Relaxed structures from a DFT study of Ni vacancy in Ni3Si (Pm-3m)

They can include metastable forms and reference structures, such as a clean host or a free molecule. Learned potentials proposed many of the starting structures, and made any amorphous part.

A periodic cell (Ni95Si32), relaxed in r2SCAN:
127
Lattice="6.9283 6.9283 6.9283 6.9283 -6.9283 -6.9283 -6.9283 6.9283 -6.9283" pbc="T T T"
Ni 1.786 -1.732 -10.412
Si 0.012 -0.007 -10.399
Ni -1.73 1.731 -10.394
Ni 1.732 1.728 -10.394
Ni 3.464 -1.732 -8.659
Ni 1.732 -0.001 -8.665
Ni -0.001 1.732 -8.661
Ni 3.464 1.732 -8.661
Ni -1.733 3.466 -8.657
Ni 1.729 3.465 -8.66
Ni 3.464 5.196 -8.654
Ni 5.198 -5.197 -6.928
Ni 5.197 -1.732 -6.928
Si 0 0 -6.929
Si 3.464 0.001 -6.929
Ni -1.733 1.736 -6.927
Ni 1.729 1.733 -6.928
Ni 5.198 1.733 -6.928
Si -3.465 3.469 -6.924
Si -0.013 3.471 -6.922
Si 3.464 3.466 -6.927
Ni -5.142 5.196 -6.91
Ni -1.787 5.196 -6.91
Ni 1.722 5.196 -6.925
Ni 5.205 5.196 -6.925
Si -6.916 6.922 -6.922
Si -3.465 6.924 -6.924
Si -0.013 6.922 -6.922
Si 3.464 6.926 -6.927
Ni 6.933 -5.198 -5.197
Ni 5.193 -3.465 -5.197
Ni 3.464 -1.732 -5.197
Ni 6.928 -1.732 -5.197
Ni 1.734 0.001 -5.197
Ni 5.193 0.001 -5.197
Ni -0.005 1.734 -5.197
Ni 3.464 1.739 -5.197
Ni 6.933 1.734 -5.197
Ni -1.788 3.483 -5.197
Ni 1.722 3.468 -5.197
Ni 5.205 3.468 -5.197
Ni -0.036 5.196 -5.197
Ni 3.464 5.196 -5.197
Ni 6.963 5.196 -5.197
Ni -5.142 6.909 -5.197
Ni -1.787 6.909 -5.197
Ni 1.722 6.924 -5.197
Ni 5.205 6.924 -5.197
Ni 3.464 8.654 -5.197
Si 6.928 -3.464 -3.464
Ni 5.197 -1.732 -3.465
Ni 8.663 -1.732 -3.463
Si -0.001 0 -3.464
Si 3.464 0.001 -3.464
Si 6.928 0 -3.464
Ni -1.732 1.736 -3.466
Ni 1.729 1.733 -3.466
Ni 5.198 1.733 -3.465
Ni 8.66 1.736 -3.466
Si -3.465 3.469 -3.469
Si -0.013 3.471 -3.471
Si 3.464 3.466 -3.466
Si 6.941 3.471 -3.471
Ni -1.787 5.196 -3.483
Ni 1.722 5.196 -3.468
Ni 5.205 5.196 -3.468
Si -3.465 6.923 -3.469
Si -0.013 6.922 -3.471
Si 3.464 6.927 -3.466
Ni -1.733 8.657 -3.466
Ni 1.729 8.659 -3.466
Ni 3.464 -1.732 -1.734
Ni 6.923 -1.732 -1.731
Ni 1.732 -0.001 -1.729
Ni 5.196 -0.001 -1.729
Ni 8.657 -0.001 -1.731
Ni -0.001 1.732 -1.732
Ni 3.464 1.732 -1.732
Ni 6.928 1.732 -1.732
Ni 10.392 1.732 -1.733
Ni -1.733 3.466 -1.736
Ni 1.729 3.465 -1.734
Ni 5.198 3.465 -1.734
Ni 8.66 3.466 -1.736
Ni -0.005 5.196 -1.734
Ni 3.464 5.196 -1.739
Ni 6.933 5.196 -1.734
Ni -1.732 6.927 -1.736
Ni 1.729 6.927 -1.734
Ni 5.198 6.927 -1.734
Ni -0.001 8.66 -1.733
Ni 3.464 8.661 -1.732
Ni -1.73 10.393 -1.731
Ni 1.732 10.394 -1.729
Ni 1.732 1.728 0.001
Ni 5.196 1.728 0.001
Ni 8.657 1.731 0
Si 0 3.464 -0.001
Si 3.464 3.464 -0.001
Si 6.928 3.464 -0.001
Si 10.392 3.463 -0.001
Ni 1.734 5.196 -0.002
Ni 5.193 5.196 -0.002
Ni 8.659 5.196 0
Si 0 6.929 -0.001
Si 3.464 6.929 -0.002
Ni 1.732 8.664 0.001
Si 0.012 10.399 0.006
Ni 3.464 1.734 1.732
Ni 6.923 1.73 1.732
Ni 1.731 3.465 1.732
Ni 5.197 3.465 1.732
Ni 8.663 3.463 1.732
Ni 3.464 5.196 1.732
Ni 6.928 5.196 1.732
Ni 1.73 6.928 1.732
Ni 5.197 6.928 1.732
Ni 3.464 8.658 1.732
Ni 1.787 10.411 1.732
Si 3.464 3.464 3.465
Si 6.928 3.464 3.464
Si 10.392 3.463 3.464
Ni 5.193 5.196 3.465
Ni 8.659 5.196 3.463
Si 3.464 6.929 3.465
Ni 6.933 5.196 5.198
Ni 5.198 6.927 5.197
